Relaxed point defects in AlGe3V8O16 (P-4m2)

Each is one defect in a periodic cell, named by the atoms that it adds and removes. Nearby atoms may have rearranged, and its site needn't be the most stable one. Unless it was free, the lattice is the bulk crystal's, which may come from another functional.

One O vacancy (Al3Ge9O47V24, net moment 0.3 μB), relaxed in r2SCAN:
83
Lattice="0 0 8.3752 -11.7959 5.873 0 -29.5148 5.8231 0" pbc="T T T"
Al -23.63 5.852 0.016
Al -11.811 5.874 0
V -20.637 4.386 1.043
V -14.775 4.383 1.034
O -19.144 5.836 1.032
O -13.263 5.81 1.037
O -28.081 5.858 1.04
O -25.108 5.884 1.035
O -22.17 5.853 1.043
O -16.245 5.873 1.032
V -20.654 7.288 1.039
V -26.642 7.355 1.048
V -38.375 10.268 1.045
V -2.921 1.444 1.051
O -13.266 2.902 1.072
O -10.356 2.936 1.071
O -7.354 2.928 1.068
O -33.953 8.772 1.066
O -30.936 8.751 1.07
Ge -29.271 8.756 1.915
Ge -11.812 2.92 2.088
Ge -5.895 2.935 2.082
O -5.913 1.496 3.129
O -17.668 4.316 3.112
O -11.793 4.355 3.139
V -28.066 5.836 3.129
V -25.092 5.844 3.123
V -22.141 5.84 3.12
V -19.143 5.821 3.11
V -16.244 5.843 3.112
V -13.254 5.889 3.11
O -29.518 7.345 3.121
O -23.621 7.355 3.138
O -35.406 10.2 3.131
O -20.65 4.342 3.156
O -14.738 4.361 3.165
O -8.843 4.374 3.158
O -32.485 7.315 3.157
O -20.653 7.343 3.156
O -26.583 7.353 3.162
Ge -14.766 2.921 4.205
Ge -8.85 2.922 4.182
Ge -32.447 8.764 4.179
O -13.313 2.926 5.226
O -10.294 2.907 5.22
O -7.407 2.943 5.22
V -17.706 4.365 5.231
O -22.093 5.83 5.247
O -16.191 5.843 5.24
O -19.211 5.857 5.24
O -13.312 5.881 5.244
V -29.511 7.304 5.236
O -33.9 8.753 5.214
O -31.021 8.782 5.232
V -5.902 1.455 5.256
V -11.799 4.398 5.266
O -28.003 5.814 5.251
O -25.13 5.85 5.252
V -23.607 7.309 5.265
O -27.987 8.761 5.271
V -35.408 10.242 5.266
Ge -26.569 5.835 6.304
Ge -20.65 5.844 6.292
Ge -14.752 5.867 6.291
O -5.883 1.427 7.336
O -2.942 1.447 7.314
V -13.255 2.918 7.341
V -10.362 2.924 7.337
V -7.343 2.931 7.337
O -20.672 4.393 7.313
O -17.719 4.401 7.332
O -14.774 4.413 7.31
O -11.82 4.426 7.342
O -29.501 7.266 7.331
O -26.556 7.29 7.321
O -23.589 7.29 7.342
O -20.637 7.299 7.307
V -33.975 8.771 7.333
O -38.378 10.251 7.315
V -30.956 8.771 7.357
V -28.062 8.775 7.398
O -35.44 10.276 7.352
Al -17.696 5.851 8.372
